Relaxed structures from a DFT study of these cases:
- tricarbonyl(2,3-dimethylbutadiene)ruthenium adsorbed on a full inhibitor layer of pyridine (bound by pyridine → C5H4N* + ½ H2; 4.5 per nm²) on bare TiN(100)
- the reaction Ru(dmbd)(CO)3 → Ru(CO)3* + dmbd* (Ru(dmbd)(CO)3 = tricarbonyl(2,3-dimethylbutadiene)ruthenium) at a full inhibitor layer of pyridine (bound by pyridine → C5H4N* + ½ H2; 4.5 per nm²) on bare TiN(100)
- the reaction [C5H4N]* + Ru(dmbd)(CO)3 → [C5H4N]Ru(dmbd)(CO)2* + CO (Ru(dmbd)(CO)3 = tricarbonyl(2,3-dimethylbutadiene)ruthenium) at a full inhibitor layer of pyridine (bound by pyridine → C5H4N* + ½ H2; 4.5 per nm²) on bare TiN(100)
- tricarbonyl(2,3-dimethylbutadiene)ruthenium adsorbed on a full inhibitor layer of pyridine (bound by pyridine → C5H4N* + ½ H2; 4.5 per nm²), less one molecule per cell, on bare TiN(100)
- the reaction Ru(dmbd)(CO)3 → Ru(dmbd)(CO)2* + CO* (Ru(dmbd)(CO)3 = tricarbonyl(2,3-dimethylbutadiene)ruthenium) at a full inhibitor layer of pyridine (bound by pyridine → C5H4N* + ½ H2; 4.5 per nm²), less one molecule per cell, on bare TiN(100)
- the reaction [C5H4N]* + Ru(dmbd)(CO)3 → [C5H4N]Ru(dmbd)(CO)2* + CO (Ru(dmbd)(CO)3 = tricarbonyl(2,3-dimethylbutadiene)ruthenium) at a full inhibitor layer of pyridine (bound by pyridine → C5H4N* + ½ H2; 4.5 per nm²), less one molecule per cell, on bare TiN(100)

They can include metastable forms and reference structures, such as a clean host or a free molecule. Learned potentials proposed many of the starting structures, and made any amorphous part.

A slab (C49H42N88O3RuTi80), relaxed in r2SCAN+rVV10 with the first 80 atoms held:
263
Lattice="13.3585 0 0 0 13.3585 0 0 0 30" pbc="T T F"
N 0 0 6
N 6.679 0 6
Ti 4.676 0.668 6
Ti 11.355 0.668 6
N 2.672 1.336 6
N 9.351 1.336 6
Ti 0.668 2.004 6
Ti 7.347 2.004 6
N 5.343 2.672 6
N 12.023 2.672 6
Ti 3.34 3.34 6
Ti 10.019 3.34 6
N 1.336 4.008 6
N 8.015 4.008 6
Ti 6.011 4.676 6
Ti 12.691 4.676 6
N 4.008 5.343 6
N 10.687 5.343 6
Ti 2.004 6.011 6
Ti 8.683 6.011 6
N 0 6.679 6
N 6.679 6.679 6
Ti 4.676 7.347 6
Ti 11.355 7.347 6
N 2.672 8.015 6
N 9.351 8.015 6
Ti 0.668 8.683 6
Ti 7.347 8.683 6
N 5.343 9.351 6
N 12.023 9.351 6
Ti 3.34 10.019 6
Ti 10.019 10.019 6
N 1.336 10.687 6
N 8.015 10.687 6
Ti 6.011 11.355 6
Ti 12.691 11.355 6
N 4.008 12.023 6
N 10.687 12.023 6
Ti 2.004 12.691 6
Ti 8.683 12.691 6
Ti 0 0 8.112
Ti 6.679 0 8.112
N 4.676 0.668 8.112
N 11.355 0.668 8.112
Ti 2.672 1.336 8.112
Ti 9.351 1.336 8.112
N 0.668 2.004 8.112
N 7.347 2.004 8.112
Ti 5.343 2.672 8.112
Ti 12.023 2.672 8.112
N 3.34 3.34 8.112
N 10.019 3.34 8.112
Ti 1.336 4.008 8.112
Ti 8.015 4.008 8.112
N 6.011 4.676 8.112
N 12.691 4.676 8.112
Ti 4.008 5.343 8.112
Ti 10.687 5.343 8.112
N 2.004 6.011 8.112
N 8.683 6.011 8.112
Ti 0 6.679 8.112
Ti 6.679 6.679 8.112
N 4.676 7.347 8.112
N 11.355 7.347 8.112
Ti 2.672 8.015 8.112
Ti 9.351 8.015 8.112
N 0.668 8.683 8.112
N 7.347 8.683 8.112
Ti 5.343 9.351 8.112
Ti 12.023 9.351 8.112
N 3.34 10.019 8.112
N 10.019 10.019 8.112
Ti 1.336 10.687 8.112
Ti 8.015 10.687 8.112
N 6.011 11.355 8.112
N 12.691 11.355 8.112
Ti 4.008 12.023 8.112
Ti 10.687 12.023 8.112
N 2.004 12.691 8.112
N 8.683 12.691 8.112
Ti 4.677 0.654 10.238
Ti 11.371 0.674 10.221
N 9.349 1.337 10.249
Ti 7.329 2.001 10.228
N 5.336 2.666 10.244
N 12.028 2.68 10.244
Ti 10.023 3.352 10.231
N 8.023 4.014 10.241
Ti 6.031 4.667 10.221
Ti 12.712 4.669 10.225
N 4.003 5.329 10.248
N 10.689 5.358 10.249
Ti 1.976 6.007 10.224
Ti 8.659 6.037 10.223
N 6.674 6.677 10.241
N 13.355 6.683 10.239
Ti 4.682 7.341 10.231
Ti 11.366 7.374 10.245
N 2.675 8.007 10.248
N 9.357 8.028 10.25
Ti 0.675 8.68 10.229
Ti 7.361 8.686 10.241
Ti 3.318 10.021 10.233
Ti 10.009 10.038 10.242
N 1.332 10.686 10.241
Ti 12.688 11.348 10.235
N 10.683 12.033 10.242
Ti 8.67 12.671 10.239
N 6.681 0.001 10.261
N 2.671 1.322 10.264
Ti 0.666 1.994 10.251
Ti 3.328 3.3 10.252
N 1.339 3.994 10.254
N 5.341 9.355 10.258
N 12.02 9.357 10.259
N 8.011 10.684 10.267
Ti 6.026 11.372 10.255
N 4.007 12.016 10.251
Ti 1.996 12.697 10.251
N 13.357 13.356 10.26
N 4.686 0.664 12.234
Ti 9.358 1.358 12.235
Ti 4.001 5.326 12.23
Ti 10.693 5.362 12.233
N 0.671 8.676 12.22
Ti 5.331 9.341 12.248
N 12.676 11.375 12.23
N 11.34 0.731 12.257
N 0.682 1.958 12.317
N 7.389 2.041 12.267
Ti 8.031 4.03 12.345
N 5.982 4.643 12.276
N 12.684 4.725 12.268
N 2.021 5.959 12.268
N 8.716 6.039 12.276
N 7.305 8.652 12.282
N 10.048 10.043 12.322
N 1.966 12.655 12.313
Ti 6.696 0.026 12.447
Ti 5.339 2.668 12.356
Ti 12.012 2.704 12.408
N 3.337 3.327 12.444
N 10.024 3.36 12.414
Ti 1.341 3.979 12.373
Ti 0.003 6.697 12.414
Ti 6.658 6.657 12.404
N 4.669 7.327 12.408
N 11.359 7.354 12.429
Ti 2.68 7.986 12.355
Ti 9.35 8.024 12.36
Ti 12.026 9.377 12.388
N 3.339 10.007 12.412
Ti 1.352 10.667 12.413
N 6.013 11.347 12.432
Ti 4.015 12.004 12.359
Ti 10.659 12.041 12.399
N 8.678 12.706 12.415
Ti 13.324 13.345 12.396
Ti 2.678 1.295 12.459
Ti 8 10.669 12.456
N 5.739 2.103 14.414
C 12.709 3.183 14.446
N 0.632 3.682 14.445
N 7.769 4.738 14.42
C 7.001 5.878 14.445
C 0.791 7.058 14.446
N 2.073 7.542 14.399
N 8.969 8.598 14.431
N 12.699 9.814 14.421
C 0.613 10.308 14.432
N 3.774 12.627 14.403
C 11.246 12.595 14.418
C 3.126 0.473 14.501
C 6.458 0.935 14.478
C 8.302 9.801 14.5
N 12.52 13.093 14.475
H 4.775 11.056 15.284
H 8.87 3.318 15.429
H 4.874 3.721 15.357
H 9.793 6.957 15.373
H 3.811 8.078 15.358
C 5.456 2.816 15.508
C 8.262 4.211 15.543
H 2.264 4.378 15.497
C 2.802 7.711 15.505
C 9.291 7.909 15.529
H 10.977 9.382 15.451
C 4.238 11.98 15.477
H 9.466 12.226 15.529
C 13.034 0.129 15.642
H 0.696 0.488 15.618
C 1.255 3.983 15.586
C 12 9.704 15.553
C 10.477 12.605 15.582
C 6.964 0.578 15.732
H 11.043 2.695 15.699
C 12.056 3.082 15.676
C 6.634 6.379 15.696
C 0.236 6.848 15.71
H 6.006 7.261 15.741
C 1.193 10.582 15.671
H 2.209 10.946 15.703
C 2.929 0.971 15.793
H 12.569 6.494 15.781
C 7.94 10.243 15.776
H 7.583 13.054 15.811
H 2.43 1.924 15.916
H 7.349 11.148 15.867
C 12.319 0.105 16.829
C 5.889 2.447 16.769
C 0.657 3.831 16.828
C 7.989 4.738 16.796
C 2.297 7.459 16.769
C 9.025 8.373 16.807
C 12.53 9.998 16.795
C 4.048 12.449 16.764
C 10.998 13.043 16.793
C 3.362 0.288 16.921
C 6.686 1.316 16.876
C 12.698 3.398 16.869
C 7.12 5.819 16.871
C 0.973 7.05 16.868
C 8.325 9.566 16.928
C 0.49 10.426 16.855
O 5.14 9.188 17.001
H 5.632 3.054 17.627
H 2.916 7.614 17.645
H 4.435 11.898 17.612
H 12.794 0.44 17.743
H 1.207 4.087 17.724
H 8.41 4.275 17.68
H 9.334 7.794 17.668
H 11.909 9.904 17.678
H 10.389 13.039 17.693
H 7.078 1.005 17.84
H 12.183 3.289 17.818
H 6.849 6.243 17.834
H 0.523 6.879 17.841
H 0.958 10.659 17.807
H 3.193 0.7 17.911
H 8.066 9.954 17.908
C 5.172 9.388 18.126
H 6.912 7.493 19.931
H 5.01 6.932 20.045
Ru 5.234 9.671 20.013
C 6.211 11.312 20.007
O 6.831 12.277 19.999
C 3.547 10.551 20.201
H 8.012 8.892 20.294
O 2.527 11.06 20.32
C 7.026 8.455 20.416
H 3.375 7.521 20.58
C 4.446 7.69 20.576
C 4.998 8.315 21.748
C 6.362 8.719 21.664
H 7.896 10.022 22.387
H 3.095 8.601 22.682
C 7.071 9.429 22.779
C 4.148 8.565 22.958
H 6.417 10.084 23.352
H 7.496 8.693 23.469
H 4.401 9.491 23.472
H 4.272 7.742 23.669

A slab (C49H42N88O3RuTi80), relaxed in r2SCAN+rVV10 with the first 80 atoms held:
263
Lattice="13.3585 0 0 0 13.3585 0 0 0 30" pbc="T T F"
N 0 0 6
N 6.679 0 6
Ti 4.676 0.668 6
Ti 11.355 0.668 6
N 2.672 1.336 6
N 9.351 1.336 6
Ti 0.668 2.004 6
Ti 7.347 2.004 6
N 5.343 2.672 6
N 12.023 2.672 6
Ti 3.34 3.34 6
Ti 10.019 3.34 6
N 1.336 4.008 6
N 8.015 4.008 6
Ti 6.011 4.676 6
Ti 12.691 4.676 6
N 4.008 5.343 6
N 10.687 5.343 6
Ti 2.004 6.011 6
Ti 8.683 6.011 6
N 0 6.679 6
N 6.679 6.679 6
Ti 4.676 7.347 6
Ti 11.355 7.347 6
N 2.672 8.015 6
N 9.351 8.015 6
Ti 0.668 8.683 6
Ti 7.347 8.683 6
N 5.343 9.351 6
N 12.023 9.351 6
Ti 3.34 10.019 6
Ti 10.019 10.019 6
N 1.336 10.687 6
N 8.015 10.687 6
Ti 6.011 11.355 6
Ti 12.691 11.355 6
N 4.008 12.023 6
N 10.687 12.023 6
Ti 2.004 12.691 6
Ti 8.683 12.691 6
Ti 0 0 8.112
Ti 6.679 0 8.112
N 4.676 0.668 8.112
N 11.355 0.668 8.112
Ti 2.672 1.336 8.112
Ti 9.351 1.336 8.112
N 0.668 2.004 8.112
N 7.347 2.004 8.112
Ti 5.343 2.672 8.112
Ti 12.023 2.672 8.112
N 3.34 3.34 8.112
N 10.019 3.34 8.112
Ti 1.336 4.008 8.112
Ti 8.015 4.008 8.112
N 6.011 4.676 8.112
N 12.691 4.676 8.112
Ti 4.008 5.343 8.112
Ti 10.687 5.343 8.112
N 2.004 6.011 8.112
N 8.683 6.011 8.112
Ti 0 6.679 8.112
Ti 6.679 6.679 8.112
N 4.676 7.347 8.112
N 11.355 7.347 8.112
Ti 2.672 8.015 8.112
Ti 9.351 8.015 8.112
N 0.668 8.683 8.112
N 7.347 8.683 8.112
Ti 5.343 9.351 8.112
Ti 12.023 9.351 8.112
N 3.34 10.019 8.112
N 10.019 10.019 8.112
Ti 1.336 10.687 8.112
Ti 8.015 10.687 8.112
N 6.011 11.355 8.112
N 12.691 11.355 8.112
Ti 4.008 12.023 8.112
Ti 10.687 12.023 8.112
N 2.004 12.691 8.112
N 8.683 12.691 8.112
Ti 4.675 0.655 10.237
Ti 11.372 0.675 10.22
N 9.349 1.337 10.248
Ti 7.327 2.002 10.227
N 5.336 2.665 10.248
N 12.028 2.681 10.244
Ti 10.022 3.353 10.23
N 8.023 4.014 10.24
Ti 6.031 4.666 10.222
Ti 12.713 4.669 10.227
N 4.002 5.328 10.249
N 10.689 5.358 10.25
Ti 1.977 6.006 10.226
Ti 8.66 6.039 10.225
N 6.673 6.676 10.242
N 13.356 6.683 10.241
Ti 4.683 7.339 10.23
Ti 11.367 7.373 10.246
N 2.675 8.007 10.245
Ti 0.674 8.68 10.23
Ti 7.361 8.683 10.239
Ti 3.317 10.02 10.231
Ti 10.01 10.037 10.242
N 1.331 10.687 10.241
Ti 12.688 11.348 10.236
Ti 6.025 11.371 10.249
N 4.006 12.016 10.246
N 10.683 12.033 10.243
Ti 8.672 12.671 10.236
N 6.681 0.001 10.255
N 2.671 1.322 10.267
Ti 0.668 1.995 10.253
Ti 3.328 3.3 10.255
N 1.34 3.993 10.257
N 9.358 8.027 10.253
N 5.341 9.354 10.255
N 12.02 9.357 10.259
N 8.012 10.683 10.263
Ti 1.994 12.699 10.25
N 13.356 13.357 10.259
N 4.685 0.662 12.234
Ti 9.357 1.355 12.233
Ti 3.999 5.326 12.233
Ti 10.694 5.367 12.234
N 0.671 8.679 12.22
Ti 5.334 9.34 12.243
N 12.675 11.375 12.23
N 11.337 0.73 12.256
N 0.682 1.959 12.321
N 7.389 2.041 12.265
Ti 8.032 4.029 12.344
N 5.982 4.641 12.276
N 12.686 4.726 12.269
N 2.025 5.961 12.272
N 8.716 6.041 12.277
N 7.303 8.65 12.276
N 10.046 10.042 12.325
N 1.966 12.656 12.314
Ti 6.693 0.02 12.432
Ti 5.339 2.667 12.363
Ti 12.008 2.708 12.406
N 10.023 3.361 12.414
Ti 1.343 3.971 12.38
Ti 0.016 6.692 12.416
Ti 6.655 6.656 12.408
N 4.67 7.327 12.407
N 11.359 7.354 12.432
Ti 2.686 7.995 12.351
Ti 9.347 8.029 12.368
Ti 12.025 9.368 12.388
N 3.339 10.007 12.409
Ti 1.344 10.672 12.414
Ti 7.997 10.675 12.446
N 6.013 11.345 12.423
Ti 4.012 11.998 12.35
Ti 10.663 12.037 12.403
N 8.678 12.705 12.41
Ti 13.322 13.353 12.395
Ti 2.684 1.288 12.47
N 3.337 3.324 12.451
N 5.755 2.075 14.428
C 12.691 3.2 14.441
N 7.771 4.734 14.408
C 0.817 7.071 14.441
N 2.084 7.596 14.398
N 8.935 8.624 14.442
N 12.691 9.797 14.418
C 0.583 10.346 14.433
N 3.785 12.596 14.394
C 11.259 12.587 14.424
C 3.146 0.445 14.519
C 6.474 0.906 14.456
N 0.62 3.68 14.458
C 6.993 5.868 14.454
C 8.24 9.811 14.486
N 12.516 13.129 14.469
H 4.775 10.99 15.225
H 8.898 3.31 15.379
H 4.943 3.689 15.426
H 9.764 7.01 15.427
H 3.764 8.289 15.376
H 10.989 9.278 15.442
C 4.255 11.918 15.446
C 5.522 2.775 15.542
C 8.29 4.199 15.516
H 2.243 4.356 15.542
C 2.768 7.876 15.511
C 11.989 9.667 15.546
C 13.018 0.215 15.623
H 0.663 0.617 15.585
C 1.223 3.983 15.611
C 9.228 7.947 15.557
H 9.514 12.13 15.564
C 10.503 12.568 15.598
C 7.03 0.528 15.682
H 10.987 2.76 15.661
C 12.006 3.133 15.656
C 6.635 6.344 15.718
C 0.245 6.885 15.701
C 7.786 10.232 15.741
C 1.121 10.702 15.669
H 2.109 11.133 15.705
H 7.653 13.004 15.718
C 2.974 0.916 15.826
H 12.595 6.486 15.766
H 5.994 7.217 15.791
H 7.17 11.122 15.8
H 2.486 1.873 15.98
C 4.089 12.358 16.745
C 12.308 0.187 16.813
C 6.811 1.258 16.842
C 6.016 2.393 16.777
C 0.59 3.869 16.84
C 8.038 4.713 16.778
C 2.23 7.694 16.772
C 8.884 8.399 16.82
C 12.482 10.025 16.786
C 0.407 10.546 16.847
C 11.013 13.053 16.796
C 3.418 0.202 16.932
C 12.621 3.466 16.857
C 7.155 5.779 16.878
C 0.933 7.201 16.862
C 8.121 9.556 16.91
H 5.836 3.006 17.649
H 2.805 7.974 17.647
H 4.475 11.776 17.573
H 12.768 0.569 17.716
H 1.12 4.135 17.745
H 8.479 4.25 17.652
H 9.168 7.828 17.694
H 11.857 9.912 17.663
H 10.414 13.029 17.702
H 7.255 0.95 17.784
H 12.079 3.392 17.795
H 4.193 4.329 17.846
H 6.9 6.188 17.849
H 0.457 7.071 17.83
H 0.843 10.845 17.796
H 3.262 0.59 17.933
H 7.784 9.92 17.875
H 2.958 5.638 18.061
C 3.585 4.897 18.541
O 5.356 8.384 18.829
H 4.185 2.4 19.246
H 2.063 6.725 19.447
C 5.073 7.431 19.4
H 2.466 2.195 19.556
C 3.136 4.205 19.716
C 3.364 2.733 19.88
O 7.042 4.142 20.079
C 6.105 4.797 20.175
Ru 4.513 5.843 20.305
C 2.384 6.403 20.429
C 2.505 5 20.718
H 3.574 2.442 20.908
H 2.04 7.036 21.24
H 1.014 4.043 21.9
C 2.029 4.436 22.022
C 4.873 6.364 22.108
H 2.656 3.627 22.392
H 1.986 5.215 22.783
O 5.052 6.671 23.198

A slab (C40H32N88Ti80), relaxed in r2SCAN+rVV10 with the first 80 atoms held:
240
Lattice="13.3585 0 0 0 13.3585 0 0 0 25" pbc="T T F"
N 0 0 6
N 6.679 0 6
Ti 4.676 0.668 6
Ti 11.355 0.668 6
N 2.672 1.336 6
N 9.351 1.336 6
Ti 0.668 2.004 6
Ti 7.347 2.004 6
N 5.343 2.672 6
N 12.023 2.672 6
Ti 3.34 3.34 6
Ti 10.019 3.34 6
N 1.336 4.008 6
N 8.015 4.008 6
Ti 6.011 4.676 6
Ti 12.691 4.676 6
N 4.008 5.343 6
N 10.687 5.343 6
Ti 2.004 6.011 6
Ti 8.683 6.011 6
N 0 6.679 6
N 6.679 6.679 6
Ti 4.676 7.347 6
Ti 11.355 7.347 6
N 2.672 8.015 6
N 9.351 8.015 6
Ti 0.668 8.683 6
Ti 7.347 8.683 6
N 5.343 9.351 6
N 12.023 9.351 6
Ti 3.34 10.019 6
Ti 10.019 10.019 6
N 1.336 10.687 6
N 8.015 10.687 6
Ti 6.011 11.355 6
Ti 12.691 11.355 6
N 4.008 12.023 6
N 10.687 12.023 6
Ti 2.004 12.691 6
Ti 8.683 12.691 6
Ti 0 0 8.112
Ti 6.679 0 8.112
N 4.676 0.668 8.112
N 11.355 0.668 8.112
Ti 2.672 1.336 8.112
Ti 9.351 1.336 8.112
N 0.668 2.004 8.112
N 7.347 2.004 8.112
Ti 5.343 2.672 8.112
Ti 12.023 2.672 8.112
N 3.34 3.34 8.112
N 10.019 3.34 8.112
Ti 1.336 4.008 8.112
Ti 8.015 4.008 8.112
N 6.011 4.676 8.112
N 12.691 4.676 8.112
Ti 4.008 5.343 8.112
Ti 10.687 5.343 8.112
N 2.004 6.011 8.112
N 8.683 6.011 8.112
Ti 0 6.679 8.112
Ti 6.679 6.679 8.112
N 4.676 7.347 8.112
N 11.355 7.347 8.112
Ti 2.672 8.015 8.112
Ti 9.351 8.015 8.112
N 0.668 8.683 8.112
N 7.347 8.683 8.112
Ti 5.343 9.351 8.112
Ti 12.023 9.351 8.112
N 3.34 10.019 8.112
N 10.019 10.019 8.112
Ti 1.336 10.687 8.112
Ti 8.015 10.687 8.112
N 6.011 11.355 8.112
N 12.691 11.355 8.112
Ti 4.008 12.023 8.112
Ti 10.687 12.023 8.112
N 2.004 12.691 8.112
N 8.683 12.691 8.112
Ti 4.675 0.655 10.237
Ti 11.372 0.675 10.222
N 9.35 1.337 10.249
Ti 7.328 2.002 10.228
N 5.336 2.666 10.244
N 12.028 2.681 10.246
Ti 10.023 3.353 10.231
N 8.023 4.014 10.242
Ti 6.031 4.666 10.221
Ti 12.713 4.67 10.228
N 4.002 5.328 10.248
Ti 1.976 6.006 10.224
Ti 8.66 6.038 10.225
N 6.674 6.676 10.24
N 13.355 6.683 10.243
Ti 4.683 7.34 10.229
Ti 11.367 7.373 10.247
N 2.675 8.007 10.245
Ti 0.674 8.679 10.23
Ti 7.361 8.684 10.239
Ti 3.317 10.021 10.23
Ti 10.01 10.037 10.242
N 1.331 10.686 10.241
Ti 12.688 11.348 10.236
Ti 6.026 11.373 10.25
N 4.007 12.016 10.248
N 10.683 12.033 10.242
Ti 8.671 12.672 10.237
N 6.681 0.002 10.259
N 2.671 1.321 10.266
Ti 0.667 1.993 10.252
Ti 3.328 3.3 10.253
N 1.339 3.993 10.254
N 10.689 5.358 10.25
N 9.358 8.027 10.253
N 5.341 9.355 10.255
N 12.02 9.357 10.258
N 8.012 10.684 10.263
Ti 1.994 12.698 10.251
N 13.356 13.356 10.26
N 4.686 0.662 12.234
Ti 9.358 1.356 12.234
Ti 3.999 5.326 12.229
Ti 10.694 5.368 12.235
N 0.673 8.677 12.22
Ti 5.333 9.34 12.243
N 12.675 11.373 12.231
N 11.338 0.731 12.259
N 0.682 1.957 12.319
N 7.389 2.042 12.267
Ti 8.032 4.03 12.347
N 5.982 4.643 12.275
N 12.685 4.726 12.271
N 2.023 5.96 12.269
N 8.716 6.041 12.279
Ti 2.686 7.995 12.349
N 7.303 8.652 12.276
N 10.045 10.042 12.325
N 1.966 12.654 12.313
Ti 6.695 0.026 12.443
Ti 5.339 2.67 12.356
Ti 12.009 2.708 12.411
N 3.337 3.325 12.446
N 10.024 3.361 12.416
Ti 1.343 3.971 12.375
Ti 0.015 6.696 12.423
Ti 6.655 6.657 12.404
N 4.67 7.328 12.405
N 11.36 7.355 12.434
Ti 9.346 8.03 12.368
Ti 12.025 9.369 12.387
N 3.34 10.007 12.41
Ti 1.345 10.671 12.415
Ti 7.996 10.677 12.446
N 6.013 11.347 12.426
Ti 4.013 11.998 12.353
Ti 10.661 12.036 12.401
N 8.677 12.707 12.412
Ti 13.321 13.35 12.398
Ti 2.682 1.288 12.466
N 5.738 2.095 14.413
N 0.635 3.672 14.445
N 7.763 4.741 14.418
C 6.986 5.877 14.448
N 2.101 7.574 14.396
N 8.929 8.623 14.442
N 12.696 9.785 14.417
C 0.594 10.32 14.434
N 3.779 12.598 14.399
C 11.254 12.577 14.422
C 3.138 0.445 14.512
C 6.461 0.929 14.475
C 12.706 3.188 14.45
C 0.827 7.07 14.452
C 8.244 9.815 14.483
N 12.516 13.105 14.475
H 3.838 8.148 15.343
H 4.767 11.001 15.252
H 8.869 3.321 15.42
H 4.869 3.708 15.36
H 9.743 7.003 15.43
H 10.999 9.256 15.442
C 5.452 2.803 15.509
C 8.255 4.208 15.539
H 2.283 4.339 15.491
C 2.836 7.756 15.496
C 12.004 9.63 15.548
C 4.243 11.931 15.461
H 9.496 12.134 15.547
C 13.022 0.161 15.639
H 0.672 0.552 15.61
C 1.267 3.96 15.584
C 9.217 7.946 15.559
C 10.494 12.55 15.593
C 6.97 0.57 15.727
H 11.037 2.727 15.709
C 12.055 3.099 15.683
C 6.604 6.357 15.703
C 0.292 6.836 15.721
C 7.801 10.248 15.739
C 1.152 10.625 15.675
H 2.149 11.038 15.712
C 2.954 0.926 15.814
H 12.634 6.463 15.8
H 5.966 7.234 15.756
H 7.198 11.147 15.795
H 7.598 13.051 15.802
H 2.463 1.881 15.955
C 12.312 0.116 16.828
C 5.888 2.433 16.768
C 0.67 3.821 16.828
C 7.969 4.721 16.795
C 2.351 7.487 16.763
C 8.881 8.406 16.821
C 12.516 9.942 16.792
C 4.067 12.382 16.756
C 11.009 13.003 16.801
C 3.393 0.225 16.93
C 6.691 1.306 16.872
C 12.704 3.412 16.872
C 7.087 5.79 16.877
C 1.037 7.045 16.873
C 8.138 9.576 16.909
C 0.451 10.439 16.855
H 5.636 3.04 17.627
H 2.977 7.65 17.631
H 4.451 11.809 17.59
H 12.778 0.473 17.739
H 1.223 4.072 17.724
H 8.391 4.253 17.676
H 9.164 7.835 17.696
H 11.9 9.808 17.674
H 10.409 12.972 17.706
H 7.091 1 17.834
H 12.19 3.318 17.824
H 6.803 6.196 17.843
H 0.601 6.859 17.85
H 0.903 10.697 17.809
H 3.233 0.627 17.926
H 7.822 9.957 17.875
